Relaxed structures from a DFT study of these cases:
- TiI4 adsorbed on amorphous Si3N4 with 4.3 NH2 and 4.3 NH per nm²
- the reaction N-H* + TiI4 → N-TiI3* + HI on amorphous Si3N4 with 4.3 NH2 and 4.3 NH per nm²

They can include metastable forms and reference structures, such as a clean host or a free molecule. Learned potentials proposed many of the starting structures, and made any amorphous part.

A slab (H28I4N46Si31Ti), relaxed in r2SCAN+rVV10 with the first 39 atoms held:
110
Lattice="10.7284 0 0 0.5929 10.8538 0 0 0 27.5" pbc="T T F"
H 2.188 4.547 6
H 5.754 2.33 6.18
H 10.494 4.261 6.169
H 3.997 7.335 6.398
H 6.981 8.052 6.417
H 3.483 2.948 6.589
H 6.258 10.457 6.727
H 5.228 4.859 6.786
Si 1.007 4.577 6.898
H 1.956 8.568 7.009
H 10.335 1.802 7.178
N 3.734 6.919 7.282
Si 5.192 1.868 7.478
N 3.711 2.662 7.536
N 8.811 6.255 7.483
H 2.967 10.382 7.474
N 5.474 0.144 7.553
H 8.732 0.884 7.605
H 11.187 8.916 7.608
N 0.959 6.191 7.706
Si 7.428 7.49 7.714
N 8.138 0.096 7.828
Si 4.791 5.75 7.882
Si 2.231 7.385 7.867
N 10.335 8.554 8.019
N 1.193 3.546 8.275
Si 10.277 6.88 8.401
N 3.258 10.443 8.433
Si 10.619 2.415 8.501
N 6.178 6.616 8.522
Si 6.697 0.455 8.707
N 6.376 2.136 8.839
Si 2.889 3.427 8.774
Si 9.291 9.658 8.783
Si 8.696 4.95 8.914
N 7.897 8.588 8.904
N 9.094 3.269 8.985
N 3.942 4.813 9.137
N 2.371 7.853 9.543
N 0.549 1.13 9.538
Si 2.273 0.798 9.612
Si 3.49 9.259 9.627
Si 7.502 3.03 9.837
N 9.799 5.967 9.794
N 7.272 4.739 9.885
N 3.067 2.275 10.017
N 4.982 8.622 9.992
Si 6.64 8.917 10.039
Si 6.423 6.198 10.217
N 7.096 10.533 10.341
N 9.635 10.529 10.304
Si 3.909 5.105 10.825
N 3.451 10.566 10.798
Si 10.529 0.249 10.854
Si 1.955 7.077 11.111
N 7.037 7.588 11.092
N 5.008 6.286 11.241
N 2.286 5.349 11.296
N 7.814 2.47 11.457
Si 10.017 5.761 11.458
Si 8.418 10.352 11.509
Si 3.656 2.459 11.644
N 4.616 3.81 11.62
Si 4.706 7.945 11.613
N 0.983 9.668 11.557
N 11.105 7.06 11.798
N 10.516 4.131 11.856
N 3.039 7.995 12.135
N 10.499 1.346 12.218
Si 4.416 10.711 12.246
N 4.757 1.287 12.25
Si 9.449 2.767 12.287
Si 1.443 4.272 12.422
Si 10.632 8.609 12.427
N 8.955 8.881 12.355
Si 6.474 1.805 12.547
H 5.057 4.053 12.5
N 8.672 6.014 12.495
Si 7.904 7.532 12.547
N 2.204 2.711 12.615
N 5.275 9.279 12.575
Si 2.158 9.369 12.809
N 7.392 0.407 12.895
Si 1.293 1.345 13.117
N 2.965 10.837 13.279
H 8.847 5.637 13.421
H 5.777 9.11 13.444
H 7.869 10.699 13.727
N 6.291 2.916 13.816
H 1.069 5.975 13.841
N 0.856 8.925 13.854
N 9.21 2.993 13.992
H 6.895 3.707 13.957
N 1.406 5.013 14
N 7.022 7.693 14.023
H 6.353 6.97 14.265
H 5.469 2.937 14.407
H 9.354 3.91 14.402
H 8.443 2.527 14.461
H 0.897 8.342 14.68
N 0.671 1.434 14.827
H 10.558 2.057 14.832
H 7.61 7.853 14.833
H 0.382 0.488 15.09
H 1.359 1.768 15.512
Ti 1.54 5.106 15.866
I 9.894 6.601 16.01
I 3.571 3.311 16.068
I 3.057 7.175 16.425
I 0.234 3.494 17.627
